Crystal record: NaZnHCl2 (Pmmm)

The formula and the starting structure were drawn at random, so another structure may well be more stable.

PBEsol: plane-wave DFT (Quantum ESPRESSO), gave the structure
HSE06@PBE: hybrid DFT (GPAW), at the PBEsol geometry
PBEsol+D3(BJ)+U: plane-wave DFT (VASP; U = 7.5 eV on Zn d), at the PBEsol geometry
SevenNet-0: machine-learned potential, relaxed for itself

Computing times, on virtual CPUs of a shared server
Method | k-points | One run
PBEsol (Quantum ESPRESSO) | 8×8×4 | 3.3 min on 1 CPU
PBEsol+D3(BJ)+U (VASP) | 8×8×4 | not given
HSE06@PBE (GPAW) | 4×4×2 | not given
SevenNet-0 | n/a | under 1 s on 1 CPU
One run is the wall time to compute the 5-atom cell from scratch, at fixed geometry with those k-points, plus any analysis of its bands, orbitals and charges, which differs between methods.

A machine-learned potential finds that this structure, once disturbed, distorts and gains at least 52 meV per atom. The HSE06@PBE k-mesh misses a band edge, which was reached by a step of 0.10 eV along the PBEsol bands.

The crystal is orthorhombic (Pmmm). Its primitive cell in fractional coordinates:
a, b, c = 3.407, 3.528, 6.974 Å; α, β, γ = 90°, 90°, 90°
H 0 0.5 0
Na 0 0.5 0.5
Cl 0.5 0 0.7351
Cl 0.5 0 0.2649
Zn 0.5 0.5 0

Zn has 4 Cl at 2.55 and 2 H at 1.70 Å.

Band gap (eV): PBEsol gives 2.18, HSE06@PBE gives 3.57, PBEsol+D3(BJ)+U gives 2.67
Formation energy (eV/atom): PBEsol gives −0.970, SevenNet-0 gives −0.965
Volume per atom (Å³): PBEsol gives 16.77, SevenNet-0 gives 17.75

In PBEsol the gap is indirect; the conduction edge is mainly Zn s. mBJ in the program VASP has no result, as it failed a test of convergence.

At 0 K, SevenNet-0 finds it unstable against strain.